Relaxed surfaces of Co6AlSi (P4/mmm)

Miller indices refer to the conventional cell with roughly a = 4.0 Å, c = 5.6 Å. A slab's termination, or an adsorbate's site, needn't be the most stable one. Unless it was free, the lattice is the bulk crystal's, which may come from another functional.

A (112) slab (5 Al, 30 Co and 5 Si atoms, net moment 46.9 μB), relaxed in r2SCAN:
40
Lattice="5.5918 0 0 0 7.9236 0 0 0 22.0078" pbc="T T F"
Al 0 2.015 6.907
Si 0 5.922 7.022
Co 2.796 1.962 7.109
Co 1.456 4.005 7.15
Co 4.136 4.005 7.15
Co 2.796 5.976 7.063
Co 1.397 7.889 7.053
Co 4.194 7.889 7.053
Co 0 0.007 8.959
Al 2.796 0.017 9.024
Co 0 3.985 8.964
Co 1.392 5.923 9.022
Co 4.2 5.923 9.022
Co 1.359 2.027 9.059
Co 4.233 2.027 9.059
Si 2.796 3.968 9.068
Co 1.386 0.059 11.03
Co 4.206 0.059 11.03
Si 0 2.004 11.004
Co 2.796 2.004 11.004
Co 1.386 3.95 10.978
Co 4.206 3.95 10.978
Al 0 5.966 11.004
Co 2.796 5.966 11.004
Si 2.796 0.041 12.94
Co 1.359 1.982 12.949
Co 4.233 1.982 12.949
Co 0 0.024 13.043
Co 0 4.002 13.048
Al 2.796 3.991 12.984
Co 1.392 6.009 12.986
Co 4.2 6.009 12.986
Co 1.456 0.003 14.858
Co 4.136 0.003 14.858
Co 2.796 2.046 14.898
Co 2.796 5.956 14.945
Co 1.397 4.044 14.955
Co 4.194 4.044 14.955
Si 0 6.01 14.986
Al 0 1.994 15.101

A (112) slab with O added as an adsorbate (10 Al, 60 Co, 1 O and 10 Si atoms, net moment 94.9 μB), relaxed in r2SCAN with the first 48 atoms held:
81
Lattice="5.5918 7.9236 0 -5.5918 7.9236 0 0 0 22.0078" pbc="T T F"
Al 0 2.015 5.657
Al 0 9.938 5.657
Si 0 5.922 5.772
Co -2.796 5.976 5.813
Co 2.796 5.976 5.813
Co -4.194 7.889 5.803
Co -1.397 7.889 5.803
Co 1.397 7.889 5.803
Co 4.194 7.889 5.803
Si 0 13.846 5.772
Co -1.456 4.005 5.9
Co 1.456 4.005 5.9
Co -2.796 9.886 5.859
Co 2.796 9.886 5.859
Co -1.456 11.929 5.9
Co 1.456 11.929 5.9
Co 0 0.007 7.709
Co 0 3.985 7.714
Co 0 7.931 7.709
Co 0 11.908 7.714
Co -1.359 2.027 7.809
Co 1.359 2.027 7.809
Si -2.796 3.968 7.818
Si 2.796 3.968 7.818
Co -1.392 5.923 7.772
Co 1.392 5.923 7.772
Al -2.796 7.941 7.774
Al 2.796 7.941 7.774
Co -1.359 9.95 7.809
Co 1.359 9.95 7.809
Co -1.392 13.847 7.772
Co 1.392 13.847 7.772
Co -1.386 3.95 9.728
Co 1.386 3.95 9.728
Co -1.386 11.874 9.728
Co 1.386 11.874 9.728
Si 0 2.004 9.754
Co -2.796 5.966 9.754
Al 0 5.966 9.754
Co 2.796 5.966 9.754
Co -4.206 7.982 9.78
Co -1.386 7.982 9.78
Co 1.386 7.982 9.78
Co 4.206 7.982 9.78
Co -2.796 9.928 9.754
Si 0 9.928 9.754
Co 2.796 9.928 9.754
Al 0 13.89 9.754
Co -1.356 1.98 11.688
Co 1.374 1.985 11.704
Al -2.799 3.982 11.748
Al 2.815 4.004 11.715
Co -4.194 6.006 11.728
Co -1.39 5.986 11.737
Co 1.396 6.013 11.731
Co 4.201 6.036 11.746
Si -2.782 7.95 11.674
Si 2.796 7.976 11.709
Co -1.367 9.9 11.688
Co 1.362 9.904 11.725
Co -0.004 0.04 11.812
Co -0.001 3.984 11.806
Co -0.009 7.932 11.773
Co -0.011 11.94 11.786
Co -4.085 7.899 13.586
Co -1.452 7.906 13.599
Co 1.404 7.907 13.622
Co -2.755 9.979 13.646
Co -1.372 3.955 13.74
Co 1.447 4.071 13.675
Co -2.783 5.914 13.699
Si -0.026 5.968 13.724
Co 2.809 6.006 13.686
Co 4.156 8.008 13.683
Co 2.626 9.958 13.724
Co -1.399 12.006 13.698
Co 1.36 11.98 13.706
Si 0.007 13.959 13.715
Al -0.05 9.928 13.829
Al 0.239 1.995 13.939
O -1.362 1.973 14.708

A (112) slab (10 Al, 60 Co and 10 Si atoms, net moment 94.1 μB), relaxed in r2SCAN with the first 48 atoms held:
80
Lattice="5.5918 7.9236 0 -5.5918 7.9236 0 0 0 22.0078" pbc="T T F"
Al 0 2.015 5.657
Al 0 9.938 5.657
Si 0 5.922 5.772
Co -2.796 5.976 5.813
Co 2.796 5.976 5.813
Co -4.194 7.889 5.803
Co -1.397 7.889 5.803
Co 1.397 7.889 5.803
Co 4.194 7.889 5.803
Si 0 13.846 5.772
Co -1.456 4.005 5.9
Co 1.456 4.005 5.9
Co -2.796 9.886 5.859
Co 2.796 9.886 5.859
Co -1.456 11.929 5.9
Co 1.456 11.929 5.9
Co 0 0.007 7.709
Co 0 3.985 7.714
Co 0 7.931 7.709
Co 0 11.908 7.714
Co -1.359 2.027 7.809
Co 1.359 2.027 7.809
Si -2.796 3.968 7.818
Si 2.796 3.968 7.818
Co -1.392 5.923 7.772
Co 1.392 5.923 7.772
Al -2.796 7.941 7.774
Al 2.796 7.941 7.774
Co -1.359 9.95 7.809
Co 1.359 9.95 7.809
Co -1.392 13.847 7.772
Co 1.392 13.847 7.772
Co -1.386 3.95 9.728
Co 1.386 3.95 9.728
Co -1.386 11.874 9.728
Co 1.386 11.874 9.728
Si 0 2.004 9.754
Co -2.796 5.966 9.754
Al 0 5.966 9.754
Co 2.796 5.966 9.754
Co -4.206 7.982 9.78
Co -1.386 7.982 9.78
Co 1.386 7.982 9.78
Co 4.206 7.982 9.78
Co -2.796 9.928 9.754
Si 0 9.928 9.754
Co 2.796 9.928 9.754
Al 0 13.89 9.754
Co -1.358 1.982 11.7
Co 1.359 1.983 11.699
Al -2.8 3.99 11.734
Al 2.8 3.99 11.733
Co -4.198 6.011 11.734
Co -1.393 6.005 11.734
Co 1.393 6.005 11.734
Co 4.198 6.011 11.733
Si -2.796 7.963 11.691
Si 2.797 7.962 11.69
Co -1.359 9.901 11.698
Co 1.359 9.901 11.698
Co 0.001 0.024 11.792
Co 0 4.001 11.791
Co 0 7.943 11.793
Co 0 11.926 11.802
Co -4.137 7.925 13.609
Co -1.457 7.927 13.608
Co 1.457 7.928 13.607
Co 4.137 7.926 13.608
Co -2.793 9.969 13.648
Co 2.794 9.97 13.648
Co -1.396 4.042 13.7
Co 1.396 4.043 13.7
Co -2.797 5.955 13.692
Si 0 6.012 13.73
Co 2.798 5.955 13.692
Co -1.399 11.965 13.708
Co 1.399 11.966 13.708
Si -0.001 13.931 13.722
Al 0 9.918 13.846
Al 0.001 1.992 13.852
